Relaxed structures: amorphous Mg1O0.61N0.26 on 4H-SiC

The learned potential PET-MAD made the insulator by melting and quenching. DFT then relaxed each cell, the stacks only partly.

A periodic stack with two interfaces, and hydrogen caps where the channel is cut (C120H24Mg71N22O50Si120), relaxed in r2SCAN:
407
Lattice="9.2284 5.328 0 -9.2284 5.328 0 0 0 45.6477" pbc="T T T"
Si -6.172 5.357 0.011
Si 0.081 5.361 0.01
Si -1.519 7.952 0.005
Si 4.626 7.978 0.016
Si -1.508 2.614 0.412
C 3.044 1.798 0.588
C -7.67 4.436 0.639
C -4.607 4.437 0.594
C -1.504 4.437 0.561
C 4.635 4.428 0.591
C 1.564 4.463 0.63
C -3.069 7.069 0.566
C 0.036 7.113 0.614
C 3.101 7.113 0.629
C 6.157 7.065 0.603
C -1.517 9.73 0.613
C 0.027 1.743 0.657
Si 3.069 1.789 2.479
Si -4.621 4.447 2.497
Si -1.531 4.444 2.546
Si 1.554 4.445 2.5
Si 4.619 4.431 2.469
Si -3.085 7.101 2.474
Si 0.014 7.109 2.512
Si 3.077 7.108 2.506
Si 6.146 7.087 2.549
Si -1.54 9.754 2.492
Si 1.54 9.764 2.51
Si 0.013 1.764 2.556
C -1.538 0.888 3.142
C 1.538 0.888 3.142
C -6.152 3.552 3.142
C -3.076 3.552 3.142
C 0 3.552 3.142
C 3.076 3.552 3.142
C 6.152 3.552 3.142
C -4.614 6.216 3.142
C -1.538 6.216 3.142
C 1.538 6.216 3.142
C 4.614 6.216 3.142
C 0 8.88 3.142
Si -1.538 0.888 5.036
Si 1.538 0.888 5.036
Si -6.152 3.552 5.036
Si -3.076 3.552 5.036
Si 0 3.552 5.036
Si 3.076 3.552 5.036
Si 6.152 3.552 5.036
Si -4.614 6.216 5.036
Si -1.538 6.216 5.036
Si 1.538 6.216 5.036
Si 4.614 6.216 5.036
Si 0 8.88 5.036
C -3.076 1.776 5.666
C 0 1.776 5.666
C 3.076 1.776 5.666
C -7.69 4.44 5.666
C -4.614 4.44 5.666
C -1.538 4.44 5.666
C 1.538 4.44 5.666
C 4.614 4.44 5.666
C 7.69 4.44 5.666
C -3.076 7.104 5.666
C 0 7.104 5.666
C 3.076 7.104 5.666
Si -3.076 1.776 7.554
Si 0 1.776 7.554
Si 3.076 1.776 7.554
Si -7.69 4.44 7.554
Si -4.614 4.44 7.554
Si -1.538 4.44 7.554
Si 1.538 4.44 7.554
Si 4.614 4.44 7.554
Si 7.69 4.44 7.554
Si -3.076 7.104 7.554
Si 0 7.104 7.554
Si 3.076 7.104 7.554
C 0 0 8.178
C -4.614 2.664 8.178
C -1.538 2.664 8.178
C 1.538 2.664 8.178
C 4.614 2.664 8.178
C -6.152 5.328 8.178
C -3.076 5.328 8.178
C 0 5.328 8.178
C 3.076 5.328 8.178
C 6.152 5.328 8.178
C -1.538 7.992 8.178
C 1.538 7.992 8.178
Si 0 0 10.071
Si -4.614 2.664 10.071
Si -1.538 2.664 10.071
Si 1.538 2.664 10.071
Si 4.614 2.664 10.071
Si -6.152 5.328 10.071
Si -3.076 5.328 10.071
Si 0 5.328 10.071
Si 3.076 5.328 10.071
Si 6.152 5.328 10.071
Si -1.538 7.992 10.071
Si 1.538 7.992 10.071
C -3.076 1.776 10.702
C 0 1.776 10.702
C 3.076 1.776 10.702
C -7.69 4.44 10.702
C -4.614 4.44 10.702
C -1.538 4.44 10.702
C 1.538 4.44 10.702
C 4.614 4.44 10.702
C 7.69 4.44 10.702
C -3.076 7.104 10.702
C 0 7.104 10.702
C 3.076 7.104 10.702
H -3.076 1.776 11.772
H 0 1.776 11.772
H 3.076 1.776 11.772
H -7.69 4.44 11.772
H -4.614 4.44 11.772
H -1.538 4.44 11.772
H 1.538 4.44 11.772
H 4.614 4.44 11.772
H 7.69 4.44 11.772
H -3.076 7.104 11.772
H 0 7.104 11.772
H 3.076 7.104 11.772
H -3.076 1.776 15.632
H 0 1.776 15.632
H 3.076 1.776 15.632
H -7.69 4.44 15.632
H -4.614 4.44 15.632
H -1.538 4.44 15.632
H 1.538 4.44 15.632
H 4.614 4.44 15.632
H 7.69 4.44 15.632
H -3.076 7.104 15.632
H 0 7.104 15.632
H 3.076 7.104 15.632
C -3.076 1.776 16.702
C 0 1.776 16.702
C 3.076 1.776 16.702
C -7.69 4.44 16.702
C -4.614 4.44 16.702
C -1.538 4.44 16.702
C 1.538 4.44 16.702
C 4.614 4.44 16.702
C 7.69 4.44 16.702
C -3.076 7.104 16.702
C 0 7.104 16.702
C 3.076 7.104 16.702
Si 0 0 17.333
Si -4.614 2.664 17.333
Si -1.538 2.664 17.333
Si 1.538 2.664 17.333
Si 4.614 2.664 17.333
Si -6.152 5.328 17.333
Si -3.076 5.328 17.333
Si 0 5.328 17.333
Si 3.076 5.328 17.333
Si 6.152 5.328 17.333
Si -1.538 7.992 17.333
Si 1.538 7.992 17.333
C 0 0 19.227
C -4.614 2.664 19.227
C -1.538 2.664 19.227
C 1.538 2.664 19.227
C 4.614 2.664 19.227
C -6.152 5.328 19.227
C -3.076 5.328 19.227
C 0 5.328 19.227
C 3.076 5.328 19.227
C 6.152 5.328 19.227
C -1.538 7.992 19.227
C 1.538 7.992 19.227
Si -3.076 1.776 19.85
Si 0 1.776 19.85
Si 3.076 1.776 19.85
Si -7.69 4.44 19.85
Si -4.614 4.44 19.85
Si -1.538 4.44 19.85
Si 1.538 4.44 19.85
Si 4.614 4.44 19.85
Si 7.69 4.44 19.85
Si -3.076 7.104 19.85
Si 0 7.104 19.85
Si 3.076 7.104 19.85
C -3.076 1.776 21.738
C 0 1.776 21.738
C 3.076 1.776 21.738
C -7.69 4.44 21.738
C -4.614 4.44 21.738
C -1.538 4.44 21.738
C 1.538 4.44 21.738
C 4.614 4.44 21.738
C 7.69 4.44 21.738
C -3.076 7.104 21.738
C 0 7.104 21.738
C 3.076 7.104 21.738
Si -1.538 0.888 22.369
Si 1.538 0.888 22.369
Si -6.152 3.552 22.369
Si -3.076 3.552 22.369
Si 0 3.552 22.369
Si 3.076 3.552 22.369
Si 6.152 3.552 22.369
Si -4.614 6.216 22.369
Si -1.538 6.216 22.369
Si 1.538 6.216 22.369
Si 4.614 6.216 22.369
Si 0 8.88 22.369
C -1.538 0.888 24.262
C 1.538 0.888 24.262
C -6.152 3.552 24.262
C -3.076 3.552 24.262
C 0 3.552 24.262
C 3.076 3.552 24.262
C 6.152 3.552 24.262
C -4.614 6.216 24.262
C -1.538 6.216 24.262
C 1.538 6.216 24.262
C 4.614 6.216 24.262
C 0 8.88 24.262
Si -3.083 1.779 24.897
Si -0.003 1.779 24.896
Si 3.075 1.778 24.9
Si -7.691 4.444 24.888
Si -4.614 4.445 24.909
Si -1.542 4.44 24.901
Si 1.537 4.437 24.885
Si 4.608 4.438 24.899
Si 7.684 4.445 24.9
Si -3.078 7.105 24.9
Si -0.005 7.103 24.893
Si 3.075 7.103 24.897
C -0.015 1.789 26.804
C 3.063 1.785 26.813
C -1.544 4.437 26.79
C 1.526 4.438 26.776
C 4.575 4.432 26.781
C -7.705 4.462 26.778
C -4.629 4.461 26.801
C 7.668 4.463 26.783
C -3.083 7.112 26.783
C -0.015 7.105 26.796
C 3.054 7.108 26.802
C 6.118 7.118 26.775
Si -4.637 2.69 27.406
Si -1.586 2.661 27.394
Si 1.524 2.678 27.411
Si -6.165 5.338 27.421
Si -0.007 5.314 27.387
Si 3.05 5.323 27.409
Si 9.202 5.337 27.393
Si -4.605 7.993 27.411
Si -1.563 8.021 27.387
Si 1.514 8.023 27.382
Si -3.07 5.34 27.505
Si 6.089 5.341 27.477
O -1.537 8.05 29.043
O 1.485 8.109 29.036
O -0.009 0.04 29.06
O -1.61 2.614 29.069
O -4.713 2.728 29.068
O 1.521 2.717 29.111
O 0.071 5.272 29.066
O 2.944 5.305 29.091
O -6.215 5.372 29.097
N 5.971 5.351 29.132
O -4.604 7.952 29.092
N -3.011 5.349 29.178
Mg -0.172 3.496 30.014
Mg 3.188 3.525 30.024
Mg 7.57 6.111 30.033
Mg -1.426 6.287 29.991
Mg 1.469 0.915 30.142
Mg -3.187 3.571 30.125
Mg 6.187 3.617 30.142
Mg -4.592 6.157 30.126
Mg 4.462 6.299 30.088
Mg 1.478 6.441 30.096
Mg -0.086 8.954 30.148
Mg -6.22 3.597 30.158
O 0.059 1.889 31.42
O -7.778 4.567 31.436
N -0.071 7.03 31.405
O -3.213 1.937 31.518
O 2.982 1.907 31.513
N 7.559 4.575 31.514
N 2.937 7.126 31.466
O -1.415 4.285 31.562
O 4.382 4.411 31.585
N -4.617 4.603 31.656
O -3.134 7.277 31.69
Mg -2.913 5.42 32.306
Mg -1.554 2.495 32.371
Mg 5.984 5.508 32.408
Mg 4.515 2.687 32.503
Mg -1.416 8.122 32.459
Mg 1.355 8.104 32.45
Mg 4.379 8.084 32.496
Mg 1.473 2.546 32.634
Mg -6.308 5.282 32.561
Mg -0.164 5.424 32.632
Mg 3.049 5.476 32.615
Mg 9.085 5.3 32.673
N 1.439 4.419 33.453
O 1.613 1.011 33.957
O -1.469 1.311 33.963
O -1.777 5.836 33.991
O 4.552 6.104 33.955
N -0.065 8.861 33.995
O -6.073 3.673 34.064
O -4.662 7.941 34.619
Mg -2.989 6.956 35.143
Mg 3.272 7.227 35.207
Mg 1.49 9.678 35.184
Mg 2.862 1.734 35.283
Mg -0.028 1.759 35.312
Mg 4.676 4.594 35.26
Mg 1.479 4.487 35.441
Mg 6.279 7.004 35.449
Mg -0.043 7.336 35.356
Mg -1.321 9.755 35.423
Mg -4.813 4.339 35.471
Mg -1.545 4.574 35.516
O 1.669 7.835 36.27
O -1.729 7.915 36.309
O 0.13 0.112 36.411
O 1.598 2.734 36.445
O 3.082 5.142 36.403
O -3.245 5.372 36.376
N -1.488 2.807 36.518
N 6.231 5.22 36.49
O -6.135 5.453 36.464
O -0.018 5.507 36.476
N 4.654 7.953 36.504
Mg -3.177 3.606 37.62
Mg 4.406 6.148 37.599
Mg -1.328 0.799 37.66
Mg 1.468 6.376 37.687
Mg -1.497 6.48 37.668
Mg 2.911 3.629 37.839
Mg -7.705 6.038 37.772
Mg -4.684 6.008 37.848
Mg 2.998 8.696 37.791
Mg -2.865 8.98 37.768
Mg -0.021 3.388 37.854
O -3.157 7.146 38.601
O -6.079 7.142 38.81
O 4.6 4.346 38.872
O 1.461 4.327 38.971
O -7.59 4.386 39.03
N 2.944 6.989 38.988
N -0.099 1.709 39.119
O -0.158 7.025 39.056
N -4.493 4.42 39.204
O 7.48 4.521 39.315
O -1.457 4.495 39.487
Mg 0.201 5.378 40.017
Mg -3.025 5.58 40.007
Mg 4.587 2.655 40.058
Mg 5.886 5.284 40.069
Mg 1.392 7.926 40.122
Mg 1.739 2.434 40.181
Mg -9.048 5.229 40.165
Mg 4.264 7.975 40.241
Mg -1.47 8.081 40.18
Mg -1.384 2.712 40.316
Mg -6.237 5.097 40.302
Mg 3.084 5.345 40.29
O -3.001 7.226 41.172
O 3.172 3.541 41.286
N 4.852 6.342 41.335
O 1.242 6.064 41.515
N -7.563 6.178 41.481
O -0.1 8.755 41.493
O -6.052 3.561 41.699
O -1.49 2.604 42.248
Mg 0.183 1.571 42.844
Mg -7.62 4.513 42.858
Mg 6.067 6.931 42.875
Mg 3.196 7.168 42.907
Mg 2.86 1.917 42.967
Mg 4.554 4.444 43.028
Mg 1.642 4.61 42.99
Mg 0.188 7.169 42.952
Mg -3.083 7.023 43.139
Mg -4.739 4.376 43.17
Mg -1.363 9.617 43.173
Mg -1.324 4.125 43.482
N -3 5.13 43.8
N 6.258 5.238 43.834
N -4.676 7.92 43.828
N 1.241 2.856 43.875
N -9.136 5.284 43.931
N 3.105 5.468 43.898
O -4.522 2.632 43.992
O -6.166 5.344 44.002
O 0.027 5.436 43.976
O -1.445 7.843 43.962
O 1.633 8.042 43.961
Si 4.589 2.655 45.517
Si 6.188 5.248 45.527
Si -3.084 5.296 45.525
Si 1.492 2.723 45.551
Si 3.119 5.345 45.561
Si 1.589 8.014 45.637
Si 0.023 10.62 45.589

A periodic stack with two interfaces, and hydrogen caps where the channel is cut (C120H24Mg71N22O50Si120), relaxed in r2SCAN:
407
Lattice="9.2284 5.328 0 -9.2284 5.328 0 0 0 45.6699" pbc="T T T"
Si 1.569 2.643 0.036
Si -3.05 5.292 0.014
Si 0.004 5.336 0.006
Si 4.625 7.958 0.004
Si -1.492 2.667 0.059
C 0.024 1.764 0.631
C -4.583 4.417 0.632
C -1.512 4.439 0.636
C 1.539 4.435 0.605
C 4.597 4.429 0.618
C -6.158 7.051 0.621
C -3.091 7.076 0.606
C -0.024 7.101 0.599
C 3.052 7.095 0.613
C 1.54 9.748 0.583
C -1.528 9.762 0.623
C -3.037 1.778 0.658
Si -3.069 1.777 2.527
Si 0.005 1.768 2.516
Si -4.612 4.44 2.512
Si -1.534 4.442 2.528
Si 1.54 4.441 2.512
Si 4.612 4.437 2.499
Si 7.691 4.44 2.498
Si -6.15 7.09 2.502
Si -3.08 7.101 2.495
Si -0.008 7.107 2.501
Si 3.07 7.103 2.505
Si 1.537 9.767 2.485
C -1.538 0.888 3.142
C 1.538 0.888 3.142
C -6.152 3.552 3.142
C -3.076 3.552 3.142
C 0 3.552 3.142
C 3.076 3.552 3.142
C 6.152 3.552 3.142
C -4.614 6.216 3.142
C -1.538 6.216 3.142
C 1.538 6.216 3.142
C 4.614 6.216 3.142
C 0 8.88 3.142
Si -1.538 0.888 5.036
Si 1.538 0.888 5.036
Si -6.152 3.552 5.036
Si -3.076 3.552 5.036
Si 0 3.552 5.036
Si 3.076 3.552 5.036
Si 6.152 3.552 5.036
Si -4.614 6.216 5.036
Si -1.538 6.216 5.036
Si 1.538 6.216 5.036
Si 4.614 6.216 5.036
Si 0 8.88 5.036
C -3.076 1.776 5.666
C 0 1.776 5.666
C 3.076 1.776 5.666
C -7.69 4.44 5.666
C -4.614 4.44 5.666
C -1.538 4.44 5.666
C 1.538 4.44 5.666
C 4.614 4.44 5.666
C 7.69 4.44 5.666
C -3.076 7.104 5.666
C 0 7.104 5.666
C 3.076 7.104 5.666
Si -3.076 1.776 7.554
Si 0 1.776 7.554
Si 3.076 1.776 7.554
Si -7.69 4.44 7.554
Si -4.614 4.44 7.554
Si -1.538 4.44 7.554
Si 1.538 4.44 7.554
Si 4.614 4.44 7.554
Si 7.69 4.44 7.554
Si -3.076 7.104 7.554
Si 0 7.104 7.554
Si 3.076 7.104 7.554
C 0 0 8.178
C -4.614 2.664 8.178
C -1.538 2.664 8.178
C 1.538 2.664 8.178
C 4.614 2.664 8.178
C -6.152 5.328 8.178
C -3.076 5.328 8.178
C 0 5.328 8.178
C 3.076 5.328 8.178
C 6.152 5.328 8.178
C -1.538 7.992 8.178
C 1.538 7.992 8.178
Si 0 0 10.071
Si -4.614 2.664 10.071
Si -1.538 2.664 10.071
Si 1.538 2.664 10.071
Si 4.614 2.664 10.071
Si -6.152 5.328 10.071
Si -3.076 5.328 10.071
Si 0 5.328 10.071
Si 3.076 5.328 10.071
Si 6.152 5.328 10.071
Si -1.538 7.992 10.071
Si 1.538 7.992 10.071
C -3.076 1.776 10.702
C 0 1.776 10.702
C 3.076 1.776 10.702
C -7.69 4.44 10.702
C -4.614 4.44 10.702
C -1.538 4.44 10.702
C 1.538 4.44 10.702
C 4.614 4.44 10.702
C 7.69 4.44 10.702
C -3.076 7.104 10.702
C 0 7.104 10.702
C 3.076 7.104 10.702
H -3.076 1.776 11.772
H 0 1.776 11.772
H 3.076 1.776 11.772
H -7.69 4.44 11.772
H -4.614 4.44 11.772
H -1.538 4.44 11.772
H 1.538 4.44 11.772
H 4.614 4.44 11.772
H 7.69 4.44 11.772
H -3.076 7.104 11.772
H 0 7.104 11.772
H 3.076 7.104 11.772
H -3.076 1.776 15.632
H 0 1.776 15.632
H 3.076 1.776 15.632
H -7.69 4.44 15.632
H -4.614 4.44 15.632
H -1.538 4.44 15.632
H 1.538 4.44 15.632
H 4.614 4.44 15.632
H 7.69 4.44 15.632
H -3.076 7.104 15.632
H 0 7.104 15.632
H 3.076 7.104 15.632
C -3.076 1.776 16.702
C 0 1.776 16.702
C 3.076 1.776 16.702
C -7.69 4.44 16.702
C -4.614 4.44 16.702
C -1.538 4.44 16.702
C 1.538 4.44 16.702
C 4.614 4.44 16.702
C 7.69 4.44 16.702
C -3.076 7.104 16.702
C 0 7.104 16.702
C 3.076 7.104 16.702
Si 0 0 17.333
Si -4.614 2.664 17.333
Si -1.538 2.664 17.333
Si 1.538 2.664 17.333
Si 4.614 2.664 17.333
Si -6.152 5.328 17.333
Si -3.076 5.328 17.333
Si 0 5.328 17.333
Si 3.076 5.328 17.333
Si 6.152 5.328 17.333
Si -1.538 7.992 17.333
Si 1.538 7.992 17.333
C 0 0 19.227
C -4.614 2.664 19.227
C -1.538 2.664 19.227
C 1.538 2.664 19.227
C 4.614 2.664 19.227
C -6.152 5.328 19.227
C -3.076 5.328 19.227
C 0 5.328 19.227
C 3.076 5.328 19.227
C 6.152 5.328 19.227
C -1.538 7.992 19.227
C 1.538 7.992 19.227
Si -3.076 1.776 19.85
Si 0 1.776 19.85
Si 3.076 1.776 19.85
Si -7.69 4.44 19.85
Si -4.614 4.44 19.85
Si -1.538 4.44 19.85
Si 1.538 4.44 19.85
Si 4.614 4.44 19.85
Si 7.69 4.44 19.85
Si -3.076 7.104 19.85
Si 0 7.104 19.85
Si 3.076 7.104 19.85
C -3.076 1.776 21.738
C 0 1.776 21.738
C 3.076 1.776 21.738
C -7.69 4.44 21.738
C -4.614 4.44 21.738
C -1.538 4.44 21.738
C 1.538 4.44 21.738
C 4.614 4.44 21.738
C 7.69 4.44 21.738
C -3.076 7.104 21.738
C 0 7.104 21.738
C 3.076 7.104 21.738
Si -1.538 0.888 22.369
Si 1.538 0.888 22.369
Si -6.152 3.552 22.369
Si -3.076 3.552 22.369
Si 0 3.552 22.369
Si 3.076 3.552 22.369
Si 6.152 3.552 22.369
Si -4.614 6.216 22.369
Si -1.538 6.216 22.369
Si 1.538 6.216 22.369
Si 4.614 6.216 22.369
Si 0 8.88 22.369
C -1.538 0.888 24.262
C 1.538 0.888 24.262
C -6.152 3.552 24.262
C -3.076 3.552 24.262
C 0 3.552 24.262
C 3.076 3.552 24.262
C 6.152 3.552 24.262
C -4.614 6.216 24.262
C -1.538 6.216 24.262
C 1.538 6.216 24.262
C 4.614 6.216 24.262
C 0 8.88 24.262
Si -0.002 1.786 24.847
Si -3.084 1.781 24.895
Si 3.08 1.778 24.911
Si -7.682 4.436 24.863
Si -4.61 4.446 24.913
Si -1.54 4.443 24.904
Si 1.54 4.439 24.911
Si 4.612 4.444 24.909
Si -3.075 7.104 24.906
Si 0.001 7.101 24.916
Si 3.074 7.099 24.918
Si -1.545 9.762 24.857
C -0.013 1.791 26.737
C -3.091 1.792 26.762
C -7.68 4.441 26.78
C 1.529 4.435 26.801
C 4.616 4.445 26.799
C 7.684 4.437 26.777
C -4.606 4.457 26.807
C -1.53 4.456 26.787
C -6.148 7.104 26.795
C -3.073 7.128 26.802
C -0.002 7.114 26.809
C 3.071 7.105 26.817
Si 0.001 0.013 27.017
Si -4.613 2.678 27.418
Si -1.554 2.666 27.444
Si 4.606 2.674 27.436
Si 0.003 5.34 27.442
Si 3.07 5.31 27.423
Si -3.056 5.354 27.414
Si -1.529 7.997 27.448
Si 1.524 2.643 27.47
Si -6.157 5.339 27.503
Si 6.16 5.366 27.472
Si 1.531 8.001 27.515
N 1.461 2.548 29.143
O -4.628 2.705 29.08
N -1.55 2.654 29.112
O 4.609 2.673 29.092
O 3.052 5.26 29.09
O -3.007 5.432 29.074
O -0.003 5.384 29.098
N 6.218 5.383 29.139
O -1.542 8.05 29.103
N -6.189 5.294 29.189
N 1.52 8.061 29.2
Mg -4.484 4.548 30.002
Mg 3.075 7.012 29.961
Mg -6.149 7.097 30.143
Mg -3.117 1.831 30.173
Mg 1.477 4.39 30.207
Mg 4.643 4.439 30.171
Mg -7.753 4.495 30.178
Mg -1.514 4.472 30.159
Mg -3.1 7.205 30.238
Mg -0.018 7.161 30.194
Mg -0.102 1.984 30.323
Mg 7.484 4.395 30.364
O -3.277 3.615 31.43
O -1.642 6.301 31.45
O 4.511 6.411 31.429
O 3.01 3.67 31.541
O -4.678 6.261 31.526
O -0.012 8.988 31.506
O -1.533 0.939 31.579
N 0.013 3.629 31.564
N 6.048 3.621 31.574
O -7.693 6.126 31.568
O 1.449 6.284 31.616
Mg 1.499 2.628 32.503
Mg 3.102 5.533 32.514
Mg 4.523 2.81 32.639
Mg -3.14 5.314 32.625
Mg -0.261 5.376 32.586
Mg 6.098 5.418 32.614
Mg -0.048 0.058 32.683
Mg -4.515 2.674 32.713
Mg -1.517 2.775 32.678
Mg -6.132 5.609 32.743
Mg -1.752 8.014 32.699
Mg 1.279 7.861 32.857
O 3.058 7.363 33.747
O -4.717 4.545 33.829
O 2.976 1.99 33.919
N -1.633 4.449 33.94
O 5.976 7.097 33.949
O 1.429 9.767 33.94
O 4.315 4.602 34.026
O -0.284 7.265 33.967
O -0.043 1.711 34.073
O 7.556 4.559 34.158
O -3.187 7.271 34.16
Mg -0.129 8.951 34.94
Mg -6.14 3.737 34.974
Mg -1.588 6.103 35.047
Mg 1.582 1.063 35.055
Mg -3.134 3.58 35.12
Mg 5.882 3.763 35.079
Mg 4.246 6.362 35.105
Mg 7.416 6.368 35.105
Mg -4.663 6.274 35.183
Mg -0.336 3.486 35.257
Mg 3.066 3.633 35.285
O 1.432 2.914 36.343
N -6.284 5.423 36.307
O 4.343 8.001 36.364
N -1.709 2.59 36.505
O 4.507 2.79 36.52
O 6.016 5.282 36.513
O 2.99 5.393 36.491
O -3.25 5.456 36.471
O -0.325 5.378 36.595
Mg -7.659 4.591 37.53
Mg 1.392 4.651 37.468
Mg 2.861 1.87 37.556
Mg -4.862 4.379 37.582
Mg -1.85 4.426 37.603
Mg 5.931 7.174 37.605
Mg -0.197 2.049 37.747
Mg 4.39 4.564 37.656
Mg 7.426 4.646 37.746
Mg -3.409 7.037 37.673
Mg -0.264 6.932 37.764
Mg 3.02 7.086 37.756
O 1.218 0.928 38.53
O 1.316 6.248 38.83
O 4.503 6.215 38.867
N 2.681 8.908 38.913
O 2.948 3.608 38.969
N -3.363 3.668 38.958
O 7.658 6.173 38.996
O -4.846 6.417 39.025
O -1.743 6.377 38.995
O -0.181 3.579 39.167
Mg -6.497 5.455 39.809
Mg -1.876 2.69 39.924
Mg -3.298 5.432 39.914
Mg 0.029 0.336 40.243
Mg 1.458 2.885 40.161
Mg 0.116 5.331 40.174
Mg 1.647 7.726 40.237
Mg 4.531 7.866 40.159
Mg 4.391 2.67 40.286
Mg 3.295 5.313 40.319
Mg 6.367 5.389 40.58
Mg -1.67 7.726 40.6
O -1.118 9.584 41.086
N 1.719 1.181 41.181
N 4.737 4.305 41.413
O -0.079 6.872 41.439
O -3.159 6.566 41.505
N 3.067 7.114 41.511
N -2.704 1.945 41.561
O 1.328 4.355 41.566
Mg 1.517 6.222 42.805
Mg 4.578 6.202 42.826
Mg 3.106 3.636 42.977
Mg -1.539 6.274 43.045
Mg -0.17 8.937 42.996
Mg -1.584 0.99 43.108
Mg -2.999 3.307 43.125
Mg 0.203 3.586 43.124
Mg 5.942 3.609 43.073
Mg -7.542 6.191 43.137
Mg -4.431 6.172 43.149
Mg 3.064 8.574 43.093
N -6.012 5.122 43.847
N 0.02 0.06 43.869
N 4.488 2.596 43.934
N -1.654 8.014 43.892
O 1.604 2.68 44.026
O -1.36 2.758 44.043
O -2.938 5.173 43.982
O -0.003 5.331 43.971
O 2.98 5.34 43.969
N 6.131 5.402 43.969
O 1.414 7.921 43.954
N 4.675 7.877 44.002
Si -6.116 5.258 45.564
Si 3.076 5.328 45.645
Si 6.141 5.339 45.648
Si 9.226 5.328 45.57
Si -4.642 7.966 45.607
Si -1.591 8.011 45.581
Si 1.501 7.981 45.642
